Relaxed structures from a DFT study of interstitial H near the interface of amorphous HfO2 on amorphous SiO2

They can include metastable forms and reference structures, such as a clean host or a free molecule. Learned potentials proposed many of the starting structures, and made any amorphous part.

A periodic cell (HHf40O150Si35, net moment 1 μB), relaxed in r2SCAN:
226
Lattice="11 0 0 0 11 0 0 0 24.3671" pbc="T T T"
O 7.029 3.652 0.072
Hf 8.011 7.349 0.138
Si 8.014 2.353 0.179
Hf 3.266 10.739 0.261
O 0.791 8.627 0.497
O 1.178 3.292 0.571
O 7.07 1.215 0.925
Hf 4.309 7.579 0.935
O 9.318 2.795 1.071
Hf 10.572 4.634 1.146
O 6.225 8.021 1.232
O 1.541 0.251 1.314
Hf 10.795 10.243 1.258
O 8.69 5.798 1.421
O 9.026 8.694 1.413
Hf 7.295 10.084 1.501
O 3.956 0.868 1.873
O 3.414 9.276 1.875
O 9.119 0.141 2.016
Hf 2.252 2.147 2.078
O 0.615 5.905 2.288
O 4.265 3.328 2.432
O 3.404 6.686 2.498
Hf 5.69 1.917 2.679
O 5.817 10.774 2.897
O 0.268 1.776 2.984
O 7.407 2.968 2.963
O 0.203 9.088 2.976
Hf 9.28 1.913 3.12
Hf 7.87 4.949 3.14
O 9.803 4.149 3.217
Hf 1.593 7.571 3.252
O 7.555 9.172 3.329
O 1.917 3.727 3.375
Hf 9.335 8.287 3.466
Hf 3.669 10.487 3.501
Hf 3.886 4.967 3.618
O 5.927 5.436 3.565
O 2.538 1.06 3.927
O 8.263 6.659 4.237
Hf 0.44 4.942 4.34
O 8.165 0.582 4.367
O 10.858 7.096 4.465
O 2.724 8.788 4.472
O 5.398 1.657 4.631
O 2.193 6.049 4.677
Hf 6.641 10.169 4.83
Hf 1.081 2.095 4.979
O 9.907 2.265 5.215
O 4.643 10.212 5.216
O 3.986 3.922 5.358
O 7.607 4.423 5.405
O 6.117 8.228 5.411
O 9.284 9.064 5.367
O 4.486 6.341 5.546
Hf 6.538 6.251 5.546
O 0.282 0.205 5.65
O 1.409 3.908 5.902
Hf 4.07 8.368 6.026
Hf 9.198 0.329 6.084
O 10.184 5.266 6.083
Hf 4.472 2.2 6.328
Hf 9.882 7.283 6.292
Hf 9.027 3.625 6.535
O 2.475 1.633 6.63
Hf 2.828 5.203 6.602
O 7.269 10.6 6.741
O 8.008 6.78 7.007
O 0.529 8.095 7.138
O 8.356 1.815 7.17
Hf 0.891 10.155 7.181
O 2.835 9.701 7.354
O 3.296 7.076 7.541
O 4.905 0.574 7.555
O 5.932 2.896 7.61
H 6.117 9.142 7.642
O 5.221 8.801 7.819
O 9.87 10.326 7.762
O 0.026 3.056 8.014
O 3.452 3.721 7.977
O 1.3 5.585 8.022
O 5.794 5.766 8.146
Hf 6.785 1.022 8.262
Hf 1.858 2.294 8.459
O 8.794 4.248 8.472
O 0.96 0.468 8.69
Hf 1.707 7.474 8.793
Hf 7.777 6.034 8.909
Hf 4.002 10.443 8.985
Hf 10.841 4.662 9.183
O 9.794 6.542 9.166
Hf 5.129 4.014 9.259
Hf 4.891 7.354 9.37
O 3.344 1.323 9.538
O 3.257 8.563 9.643
O 0.458 8.962 9.636
O 6.083 10.43 9.585
O 8.455 1.119 9.659
Hf 10.143 10.799 9.729
O 6.931 7.633 9.757
O 3.803 5.83 9.992
O 5.991 2.207 10.067
O 6.902 4.638 10.208
O 1.405 3.587 10.268
O 1.077 6.307 10.481
Hf 8.014 2.931 10.572
O 9.069 9.28 10.642
O 9.863 3.754 10.87
Hf 10.412 7.668 10.873
O 4.008 3.671 11.044
Hf 7.068 9.356 10.999
O 10.859 0.937 11.126
O 5.133 8.323 11.316
O 3.928 10.613 11.284
Hf 4.209 1.706 11.433
Hf 2.578 5.085 11.472
Hf 0.284 2.657 11.867
O 8.948 6.643 11.855
Si 4.194 9.316 12.215
O 7.323 10.896 12.163
O 2.375 1.908 12.345
O 7.895 2.435 12.436
O 0.342 7.885 12.569
O 5.457 1.605 12.936
O 1.043 4.381 12.969
O 3.473 5.935 13.025
O 7.257 8.21 12.975
O 2.912 8.722 12.997
Si 7.019 1.205 13.052
Si 8.382 7.039 13.293
O 5.213 9.745 13.435
Si 1.828 1.448 13.838
O 0.315 1.97 13.764
O 1.913 10.872 13.984
O 7.693 5.835 14.116
Si 0.047 7.608 14.121
Si 6.173 8.673 14.16
O 9.658 4.175 14.255
O 9.439 7.77 14.29
Si 0.253 4.577 14.425
Si 4.321 6.052 14.386
O 5.37 7.313 14.436
Si 2.274 9.37 14.357
O 7.46 0.917 14.581
O 5.058 4.614 14.599
O 0.44 6.157 14.669
O 2.796 2.152 14.9
O 0.946 8.666 14.932
Si 8.397 4.761 15.116
O 7.072 9.382 15.304
O 3.369 9.331 15.542
O 7.226 3.796 15.719
Si 7.699 10.849 15.746
O 0.716 3.901 15.816
O 3.477 6.296 15.767
Si 5.609 3.9 15.953
O 9.256 10.905 16.219
O 4.959 2.44 16.26
Si 3.406 1.999 16.387
O 9.099 5.483 16.378
O 0.338 1.448 16.835
O 3.101 0.523 16.939
Si 3.374 9.947 17.032
O 6.903 0.272 17.08
Si 0.918 2.964 17.112
O 5.086 4.809 17.212
Si 4.217 6.193 17.214
Si 10.044 0.657 17.431
O 2.521 2.947 17.364
O 5.332 7.338 17.467
O 4.817 9.834 17.658
Si 8.942 5.719 17.96
O 2.401 9.078 17.982
O 9.182 1.8 18.227
Si 6.196 10.369 18.196
O 7.639 6.553 18.258
O 3.111 6.47 18.365
O 0.184 3.474 18.471
O 10.222 6.539 18.485
Si 6.45 7.516 18.624
O 7.023 9.031 18.587
O 10.41 10.565 18.573
O 8.728 4.325 18.735
Si 9.708 3.099 19.054
Si 2.611 7.871 19.053
O 5.972 0.265 19.501
O 1.216 7.595 19.75
Si 10.672 7.22 19.871
O 5.899 7.098 20.091
Si 9.911 10.198 20.075
O 3.649 8.37 20.21
O 9.866 8.59 20.205
O 8.443 10.785 20.397
Si 7.032 0.514 20.677
O 9.684 2.874 20.672
O 7.214 2.102 20.794
O 10.438 6.158 21.08
Si 4.722 7.545 21.111
O 10.944 10.88 21.127
Si 8.368 2.857 21.628
O 3.931 6.274 21.727
O 7.81 4.321 22.014
O 6.37 10.965 22.029
O 5.415 8.496 22.247
Si 0.426 0.304 22.602
O 0.971 1.849 22.61
Si 10.64 6.572 22.64
O 1.021 7.49 22.554
O 5.191 4.204 22.671
O 2.584 4.095 22.781
Si 3.867 5.125 22.888
O 1.731 10.26 22.95
O 8.564 2.042 23.035
Si 6.117 9.742 23.018
O 9.404 7.45 23.143
Si 6.678 4.607 23.154
Si 1.938 2.801 23.528
Si 1.609 8.633 23.495
O 6.751 6.141 23.569
O 10.769 5.334 23.68
O 3.19 8.574 23.844
O 7.48 9.35 23.814
O 10.405 10.953 23.774
O 3.048 1.792 24.152
O 3.922 5.893 24.304
O 5.21 10.295 24.253

A periodic cell (HHf40O150Si35, net moment 1 μB), relaxed in r2SCAN:
226
Lattice="11 0 0 0 11 0 0 0 24.3671" pbc="T T T"
O 7.036 3.706 0.069
Si 7.988 2.386 0.184
Hf 8.043 7.363 0.156
Hf 3.324 10.772 0.216
O 1.212 3.277 0.559
O 0.816 8.744 0.581
O 7.015 1.272 0.92
Hf 4.337 7.609 0.897
O 9.304 2.812 1.078
Hf 10.602 4.618 1.154
O 6.25 8.019 1.219
O 1.649 0.28 1.266
O 9.045 8.729 1.398
Hf 10.824 10.419 1.388
O 8.72 5.845 1.502
Hf 7.261 10.096 1.471
O 3.995 0.904 1.861
O 3.454 9.293 1.868
O 9.004 0.156 1.974
Hf 2.24 2.116 2.061
O 0.658 5.876 2.279
O 4.162 3.39 2.513
O 3.449 6.716 2.468
Hf 5.655 1.966 2.692
O 0.158 1.398 2.897
O 5.84 10.802 2.923
O 7.375 3.027 2.974
O 0.2 9.147 3.005
Hf 9.235 1.891 3.101
O 9.819 4.129 3.229
Hf 7.905 4.983 3.222
Hf 1.632 7.643 3.209
O 7.536 9.13 3.289
O 1.515 3.468 3.398
Hf 9.336 8.285 3.405
Hf 3.731 10.467 3.493
O 5.982 5.51 3.637
Hf 4.012 5.097 3.671
O 2.546 1.018 3.91
Hf 0.391 4.996 4.328
O 8.356 6.671 4.344
O 8.171 0.597 4.354
O 10.922 7.109 4.398
O 2.753 8.77 4.457
O 5.349 1.7 4.622
O 2.196 5.988 4.583
Hf 6.679 10.091 4.839
Hf 1.12 1.979 4.98
O 9.996 2.319 5.163
O 4.692 10.176 5.209
O 3.878 3.888 5.312
O 9.266 9.1 5.303
O 7.65 4.426 5.448
O 6.156 8.168 5.451
O 4.48 6.29 5.574
O 0.286 0.159 5.653
Hf 6.543 6.217 5.72
O 1.274 3.877 5.814
O 10.182 5.301 6.027
Hf 9.203 0.345 6.064
Hf 4.127 8.371 6.127
Hf 9.827 7.304 6.21
Hf 4.446 2.202 6.333
O 2.421 1.637 6.602
Hf 9.095 3.612 6.573
Hf 2.756 5.157 6.581
O 7.3 10.648 6.688
O 8.373 1.83 7.149
O 8.056 6.805 7.072
O 0.463 8.043 7.117
Hf 0.842 10.082 7.198
O 2.787 9.709 7.32
O 3.153 7.023 7.447
O 4.881 0.557 7.518
O 5.918 2.884 7.579
O 9.827 10.322 7.743
O 3.423 3.686 7.926
O 5.089 8.742 7.894
O 0.001 3.04 7.995
O 1.252 5.505 8.017
O 5.843 5.768 8.048
Hf 6.757 0.981 8.222
Hf 1.827 2.241 8.493
O 8.8 4.239 8.482
H 7.848 9.391 8.564
O 0.914 0.442 8.676
Hf 1.663 7.41 8.784
Hf 4.003 10.342 8.941
Hf 7.797 6.024 8.952
Hf 5.116 4.004 9.228
Hf 10.827 4.625 9.227
O 9.794 6.49 9.259
Hf 4.896 7.368 9.335
O 3.336 1.281 9.489
O 8.429 1.093 9.642
O 0.418 8.93 9.584
O 6.031 10.481 9.608
O 3.176 8.484 9.654
Hf 10.106 10.774 9.727
O 6.928 7.566 9.838
O 3.806 5.775 9.91
O 5.972 2.202 10.033
O 6.875 4.618 10.183
O 1.392 3.533 10.26
O 1.083 6.261 10.488
Hf 7.983 2.897 10.56
O 9.106 9.271 10.737
O 9.842 3.701 10.884
Hf 10.422 7.657 10.911
Hf 7.071 9.365 10.948
O 3.997 3.632 10.999
O 10.847 0.913 11.104
O 5.125 8.352 11.276
O 3.85 10.584 11.266
Hf 4.196 1.659 11.379
Hf 2.597 5.057 11.437
Hf 0.276 2.618 11.885
O 8.989 6.618 11.911
Si 4.178 9.31 12.202
O 7.312 10.88 12.15
O 2.373 1.892 12.327
O 7.855 2.421 12.424
O 0.386 7.886 12.582
O 5.425 1.57 12.902
Si 6.988 1.182 13.038
O 1.032 4.357 12.962
O 3.487 5.906 12.983
O 7.267 8.214 12.961
O 2.937 8.68 13.023
Si 8.4 7.064 13.324
O 5.207 9.75 13.412
Si 1.854 1.429 13.829
O 0.323 1.905 13.762
O 1.997 10.859 13.996
Si 0.069 7.621 14.131
Si 6.168 8.674 14.13
O 7.712 5.879 14.176
O 9.648 4.172 14.251
O 9.463 7.816 14.3
Si 0.245 4.578 14.413
Si 4.324 6.048 14.352
O 5.362 7.312 14.391
Si 2.319 9.349 14.38
O 7.438 0.911 14.567
O 5.068 4.618 14.585
O 0.434 6.156 14.665
O 2.796 2.18 14.884
O 0.978 8.666 14.95
Si 8.408 4.768 15.137
O 7.048 9.376 15.294
O 3.406 9.307 15.575
O 7.224 3.813 15.736
O 3.469 6.302 15.726
Si 7.65 10.85 15.745
O 0.705 3.886 15.799
Si 5.606 3.921 15.953
O 4.946 2.468 16.267
O 9.193 10.906 16.267
Si 3.395 2.018 16.374
O 9.142 5.447 16.407
O 0.297 1.446 16.846
O 3.099 0.53 16.899
O 6.798 0.286 17.039
Si 0.889 2.96 17.104
Si 3.353 9.957 17.052
O 5.073 4.843 17.199
Si 4.207 6.228 17.177
O 2.493 2.938 17.361
O 5.328 7.373 17.414
Si 10.002 0.667 17.458
O 4.745 9.843 17.785
Si 8.939 5.729 17.975
O 2.337 9.108 17.979
O 9.141 1.82 18.242
O 7.628 6.579 18.2
Si 6.162 10.394 18.204
O 3.104 6.517 18.328
O 0.153 3.489 18.455
O 10.206 6.555 18.519
O 7.023 9.063 18.546
Si 6.445 7.548 18.574
O 10.384 10.595 18.615
O 8.706 4.353 18.78
Si 2.593 7.902 19.042
Si 9.686 3.116 19.063
O 5.984 0.3 19.506
O 1.221 7.599 19.771
Si 10.676 7.233 19.899
O 5.894 7.138 20.045
Si 9.896 10.211 20.117
O 3.64 8.401 20.191
O 9.871 8.602 20.239
O 8.421 10.78 20.44
Si 7.024 0.537 20.697
O 9.687 2.88 20.68
O 7.213 2.123 20.811
O 10.476 6.169 21.111
Si 4.721 7.573 21.075
O 10.907 10.895 21.187
Si 8.373 2.878 21.638
O 3.938 6.294 21.687
O 7.829 4.35 22.011
O 6.337 10.991 22.043
O 5.412 8.511 22.227
Si 0.427 0.342 22.642
O 0.991 1.88 22.593
O 5.21 4.241 22.649
O 1.029 7.515 22.639
Si 10.661 6.585 22.67
O 2.598 4.125 22.764
Si 3.881 5.156 22.857
O 8.554 2.065 23.048
Si 6.142 9.735 23.005
O 1.732 10.295 22.959
Si 6.694 4.648 23.142
O 9.421 7.458 23.153
Si 1.978 2.815 23.501
O 6.772 6.179 23.561
Si 1.594 8.691 23.558
O 10.77 5.335 23.705
O 3.194 8.625 23.843
O 7.512 9.344 23.779
O 10.448 0.046 23.863
O 3.11 1.808 24.087
O 3.932 5.931 24.268
O 5.277 10.261 24.293

A periodic cell (HHf40O150Si35, charge -1), relaxed in r2SCAN:
226
Lattice="11 0 0 0 11 0 0 0 24.3671" pbc="T T T"
O 7.09 3.63 0.102
Hf 8.057 7.333 0.119
Si 8.057 2.293 0.169
Hf 3.277 10.655 0.285
O 0.804 8.568 0.496
O 1.216 3.227 0.574
O 7.084 1.131 0.813
O 9.38 2.736 1.038
Hf 4.345 7.522 0.956
Hf 10.625 4.615 1.117
O 8.766 5.704 1.24
O 6.263 7.988 1.246
O 1.536 0.184 1.315
Hf 10.784 10.167 1.274
O 9.074 8.635 1.422
Hf 7.352 10.061 1.515
O 3.965 0.767 1.889
O 3.479 9.224 1.903
O 9.131 0.132 1.992
Hf 2.24 2.051 2.086
O 0.599 5.886 2.309
O 4.139 3.228 2.358
O 3.369 6.65 2.48
Hf 5.661 1.854 2.624
O 7.419 2.815 2.796
Hf 7.779 4.815 2.867
O 5.928 10.775 2.924
O 0.297 1.671 3.042
O 0.218 9.059 3.007
Hf 9.331 1.896 3.131
O 9.793 4.133 3.144
O 5.809 5.335 3.3
Hf 1.64 7.584 3.313
O 7.665 9.168 3.339
O 1.808 3.639 3.396
Hf 3.76 4.87 3.526
Hf 9.39 8.173 3.537
Hf 3.763 10.42 3.557
O 8.171 6.547 3.902
O 2.596 1.003 3.968
O 8.345 0.567 4.418
Hf 0.285 5.011 4.38
O 10.911 7.052 4.514
O 2.796 8.771 4.495
O 5.37 1.721 4.567
O 2.153 5.977 4.622
O 7.511 4.269 4.949
Hf 6.844 10.063 4.921
Hf 1.161 2.065 5.012
O 9.982 2.505 5.217
Hf 6.506 6.162 5.211
O 4.842 10.136 5.193
O 3.914 3.927 5.301
O 4.513 6.321 5.533
O 6.298 8.138 5.476
O 9.204 8.841 5.45
O 0.318 0.267 5.643
O 1.272 3.932 5.832
O 10.103 5.309 6.098
Hf 9.284 0.593 6.184
Hf 4.237 8.362 6.164
Hf 4.508 2.242 6.286
Hf 8.71 3.882 6.481
O 2.504 1.697 6.608
Hf 2.78 5.223 6.583
Hf 9.796 7.318 6.673
O 7.447 10.72 6.753
O 7.74 5.882 6.85
O 2.945 9.824 7.142
Hf 0.993 10.123 7.118
O 8.351 2.013 7.179
O 0.552 8.121 7.21
O 4.974 0.623 7.463
O 5.983 2.972 7.531
O 3.153 7.081 7.458
H 8.39 7.969 7.769
O 10.004 10.48 7.755
O 3.454 3.756 7.94
O 5.129 8.77 7.931
O 1.265 5.527 8.005
O 0.108 2.913 8.121
Hf 6.82 1.015 8.251
O 5.573 5.799 8.443
Hf 1.927 2.259 8.526
O 8.809 4.206 8.567
O 1.251 0.314 8.714
Hf 7.686 6.054 8.876
Hf 1.73 7.361 8.943
Hf 4.003 10.454 8.866
O 9.781 6.518 8.982
Hf 5.171 3.947 9.214
Hf 10.824 4.591 9.167
Hf 4.832 7.467 9.418
O 3.541 1.437 9.513
O 8.509 1.072 9.629
O 3.13 8.735 9.58
O 6.068 10.501 9.575
O 0.411 8.872 9.701
Hf 10.235 10.723 9.735
O 6.876 7.592 9.883
O 6.077 2.214 10.034
O 3.319 6.218 10.049
O 6.936 4.61 10.191
O 1.459 3.552 10.307
Hf 8.09 2.927 10.496
O 0.823 6.148 10.505
O 9.044 9.286 10.625
Hf 10.293 7.582 10.827
O 9.91 3.756 10.905
Hf 7.042 9.398 10.938
O 4.052 3.815 10.975
O 10.966 0.941 11.058
O 5.061 8.455 11.318
Hf 4.25 1.788 11.431
O 3.893 10.743 11.354
Hf 2.513 5.112 11.489
O 8.831 6.588 11.817
Hf 0.307 2.652 11.87
Si 4.144 9.43 12.245
O 7.29 10.866 12.203
O 2.435 2.009 12.381
O 8.005 2.39 12.377
O 0.278 7.814 12.502
O 5.529 1.705 12.911
O 7.175 8.201 12.95
Si 7.073 1.229 13.028
O 1.001 4.399 13
O 2.856 8.768 12.976
O 3.443 5.935 13.066
Si 8.288 7.02 13.251
O 5.142 9.786 13.51
O 0.338 1.956 13.766
Si 1.871 1.505 13.851
O 2 10.935 14.01
O 7.633 5.818 14.107
Si 10.979 7.615 14.059
O 9.369 7.754 14.221
Si 6.138 8.698 14.156
O 9.636 4.188 14.289
Si 2.215 9.397 14.338
Si 0.225 4.615 14.444
Si 4.299 6.066 14.415
O 5.338 7.338 14.479
O 7.488 0.954 14.576
O 5.045 4.63 14.641
O 0.4 6.2 14.69
O 0.827 8.749 14.828
O 2.806 2.224 14.934
Si 8.365 4.781 15.121
O 7.084 9.404 15.274
O 3.25 9.269 15.567
Si 7.73 10.861 15.716
O 7.216 3.808 15.754
O 0.708 3.934 15.834
O 3.461 6.292 15.808
Si 5.601 3.91 15.985
O 9.295 10.903 16.183
O 4.965 2.445 16.305
Si 3.408 2.015 16.413
O 9.057 5.541 16.367
O 0.352 1.463 16.831
O 3.092 0.525 16.926
Si 3.374 9.949 17.017
O 6.981 0.27 17.084
Si 0.919 2.981 17.115
Si 4.205 6.192 17.247
O 5.079 4.812 17.253
Si 10.055 0.661 17.408
O 2.519 2.955 17.395
O 5.319 7.337 17.51
O 4.87 9.859 17.512
Si 8.941 5.736 17.953
O 2.465 9.118 18.057
O 9.184 1.805 18.193
Si 6.21 10.375 18.161
O 7.654 6.577 18.297
O 3.101 6.474 18.402
O 0.181 3.482 18.474
O 10.239 6.535 18.465
O 6.992 9.034 18.623
O 10.418 10.574 18.561
O 8.725 4.329 18.707
Si 6.443 7.512 18.657
Si 9.699 3.1 19.032
Si 2.626 7.881 19.096
O 5.956 0.275 19.462
O 1.206 7.638 19.749
Si 10.671 7.224 19.854
O 5.904 7.062 20.117
Si 9.909 10.193 20.059
O 9.839 8.583 20.174
O 3.658 8.334 20.273
O 8.443 10.799 20.359
O 9.667 2.86 20.644
Si 7.017 0.497 20.65
O 7.192 2.085 20.8
O 10.459 6.143 21.048
O 10.945 10.84 21.129
Si 4.736 7.492 21.154
Si 8.366 2.834 21.618
O 3.956 6.207 21.752
O 7.826 4.3 22.022
O 6.365 10.897 21.983
O 5.438 8.432 22.284
O 1.057 7.452 22.53
Si 0.442 0.242 22.61
O 0.995 1.785 22.614
Si 10.683 6.527 22.615
O 5.231 4.145 22.708
O 2.629 4.014 22.79
Si 3.899 5.056 22.916
O 1.748 10.195 22.945
O 8.588 2.014 23.01
Si 6.136 9.706 23.019
O 9.442 7.4 23.117
Si 6.713 4.58 23.181
Si 1.972 2.724 23.538
Si 1.628 8.577 23.501
O 10.86 5.284 23.632
O 6.757 6.117 23.583
O 7.506 9.329 23.806
O 10.42 10.886 23.776
O 3.205 8.507 23.87
O 3.071 1.703 24.157
O 5.208 10.26 24.226
O 3.945 5.826 24.329

A periodic cell (HHf40O150Si35, charge +1), relaxed in r2SCAN:
226
Lattice="11 0 0 0 11 0 0 0 24.3671" pbc="T T T"
O 7.029 3.721 0.087
Si 7.98 2.398 0.182
Hf 8.028 7.373 0.152
Hf 3.318 10.782 0.188
O 1.203 3.273 0.563
O 0.807 8.733 0.608
O 7.002 1.289 0.922
Hf 4.335 7.612 0.875
O 9.298 2.82 1.083
Hf 10.606 4.619 1.132
O 6.243 8.037 1.245
O 1.655 0.255 1.281
O 8.989 8.727 1.443
Hf 10.811 10.427 1.409
O 8.723 5.843 1.492
Hf 7.243 10.096 1.468
O 3.445 9.288 1.847
O 3.972 0.926 1.853
O 8.98 0.159 2.002
Hf 2.211 2.1 2.058
O 0.678 5.847 2.279
O 4.169 3.405 2.55
O 3.453 6.732 2.465
Hf 5.648 1.982 2.673
O 0.155 1.365 2.875
O 5.817 10.838 2.861
O 7.368 3.036 2.983
O 0.161 9.139 3.017
Hf 9.25 1.912 3.098
O 9.819 4.128 3.233
Hf 7.924 4.988 3.184
Hf 1.6 7.64 3.183
O 1.5 3.43 3.422
Hf 9.297 8.302 3.446
O 7.488 9.178 3.373
Hf 3.687 10.452 3.453
Hf 4.038 5.138 3.668
O 6.016 5.498 3.654
O 2.545 1.013 3.92
Hf 0.413 4.969 4.324
O 8.183 0.66 4.378
O 8.324 6.661 4.363
O 10.904 7.079 4.376
O 2.687 8.775 4.452
O 5.412 1.601 4.646
O 2.214 5.976 4.594
Hf 6.648 10.321 4.781
Hf 1.14 1.954 5.018
O 4.678 10.089 5.135
O 10.033 2.312 5.168
O 9.336 9.094 5.34
O 3.996 3.952 5.354
O 7.643 4.392 5.518
O 4.555 6.452 5.477
O 0.315 0.145 5.731
Hf 6.588 6.126 5.749
O 6.34 8.284 5.735
O 1.319 3.866 5.827
O 10.204 5.271 6.023
Hf 9.237 0.306 6.086
Hf 4.048 8.393 6.141
Hf 9.875 7.274 6.216
Hf 4.48 2.207 6.343
O 2.464 1.648 6.614
Hf 9.139 3.58 6.61
Hf 2.758 5.14 6.591
H 6.678 8.585 6.601
O 7.303 10.638 6.684
O 8.09 6.798 7.076
O 0.5 7.996 7.131
O 8.409 1.799 7.16
O 2.782 9.709 7.339
Hf 0.819 10.041 7.288
O 3.159 6.998 7.44
O 4.907 0.543 7.507
O 5.945 2.87 7.594
O 9.793 10.301 7.785
O 3.447 3.677 7.935
O 5.084 8.738 7.885
O 0.008 3.039 7.988
O 1.279 5.471 8.041
O 5.872 5.757 8.002
Hf 6.785 0.981 8.237
Hf 1.844 2.239 8.509
O 8.808 4.227 8.507
O 0.892 0.463 8.711
Hf 1.691 7.375 8.816
Hf 7.822 6.033 8.964
Hf 4.048 10.338 8.953
Hf 5.125 3.994 9.238
Hf 10.837 4.609 9.25
O 9.82 6.481 9.247
Hf 4.914 7.355 9.336
O 3.353 1.266 9.488
O 3.203 8.475 9.649
O 0.447 8.925 9.556
O 6.11 10.439 9.581
O 8.448 1.133 9.656
O 6.948 7.606 9.78
Hf 10.083 10.82 9.758
O 3.815 5.77 9.903
O 5.984 2.2 10.042
O 6.869 4.644 10.19
O 1.398 3.51 10.266
O 1.089 6.252 10.511
Hf 7.981 2.925 10.587
O 9.071 9.265 10.652
O 9.852 3.699 10.905
Hf 10.423 7.676 10.892
O 4.007 3.627 11.003
Hf 7.064 9.346 11.009
O 10.841 0.889 11.174
O 3.907 10.564 11.245
O 5.133 8.309 11.277
Hf 4.196 1.653 11.397
Hf 2.608 5.047 11.464
Hf 0.282 2.61 11.915
O 8.98 6.637 11.878
O 7.358 10.898 12.148
Si 4.191 9.286 12.197
O 2.38 1.883 12.334
O 7.849 2.445 12.445
O 0.364 7.926 12.566
O 5.435 1.55 12.901
Si 7.004 1.186 13.05
O 1.064 4.349 12.966
O 3.51 5.904 12.989
O 7.277 8.206 12.975
O 2.94 8.681 13.014
Si 8.409 7.045 13.314
O 5.238 9.731 13.387
Si 1.873 1.433 13.85
O 0.344 1.914 13.791
O 2.022 10.863 13.995
O 7.722 5.847 14.142
Si 0.075 7.629 14.12
O 9.678 4.173 14.25
Si 6.181 8.666 14.152
O 9.468 7.79 14.296
Si 0.273 4.583 14.423
Si 4.339 6.037 14.369
O 5.377 7.304 14.407
Si 2.329 9.351 14.378
O 7.444 0.908 14.576
O 5.083 4.608 14.594
O 0.469 6.165 14.632
O 2.822 2.193 14.888
O 0.98 8.676 14.938
Si 8.424 4.759 15.132
O 7.059 9.38 15.304
O 3.421 9.297 15.565
O 7.243 3.807 15.737
O 3.479 6.292 15.735
O 0.73 3.907 15.813
Si 7.667 10.853 15.76
Si 5.624 3.914 15.965
O 4.964 2.461 16.28
O 9.212 10.914 16.268
Si 3.411 2.016 16.384
O 9.148 5.466 16.39
O 0.308 1.461 16.849
O 3.095 0.523 16.882
Si 3.361 9.952 17.044
O 6.823 0.288 17.057
Si 0.906 2.97 17.117
O 5.091 4.841 17.206
Si 4.212 6.219 17.191
O 2.51 2.937 17.371
O 5.322 7.374 17.434
Si 10.015 0.679 17.463
O 4.758 9.853 17.766
Si 8.946 5.744 17.962
O 2.349 9.098 17.967
O 9.151 1.832 18.243
O 7.637 6.594 18.191
Si 6.165 10.399 18.213
O 3.099 6.503 18.336
O 0.165 3.499 18.466
O 10.215 6.567 18.507
Si 6.448 7.548 18.586
O 7.016 9.067 18.57
O 10.393 10.609 18.624
O 8.714 4.366 18.763
Si 2.596 7.897 19.039
Si 9.692 3.132 19.062
O 5.97 0.31 19.511
O 1.222 7.614 19.776
Si 10.676 7.246 19.889
O 5.906 7.126 20.059
Si 9.885 10.219 20.116
O 3.65 8.397 20.183
O 9.863 8.609 20.233
O 8.412 10.794 20.432
Si 7.016 0.551 20.695
O 9.675 2.904 20.682
O 7.2 2.138 20.818
O 10.468 6.181 21.104
Si 4.723 7.569 21.073
O 10.882 10.892 21.207
Si 8.361 2.898 21.637
O 3.933 6.296 21.691
O 7.813 4.367 22.025
O 6.336 10.998 22.046
O 5.407 8.509 22.234
O 0.958 1.886 22.604
O 1.013 7.526 22.648
Si 0.398 0.346 22.657
O 5.193 4.239 22.668
Si 10.653 6.589 22.66
O 2.579 4.128 22.762
Si 3.864 5.158 22.857
O 8.548 2.084 23.049
Si 6.137 9.739 22.998
O 1.706 10.302 22.983
Si 6.675 4.656 23.154
O 9.412 7.454 23.165
Si 1.96 2.817 23.492
O 6.74 6.187 23.589
Si 1.575 8.694 23.574
O 10.77 5.336 23.694
O 3.18 8.634 23.835
O 7.505 9.347 23.784
O 10.43 0.051 23.891
O 3.09 1.804 24.072
O 3.905 5.931 24.271
O 5.271 10.261 24.293
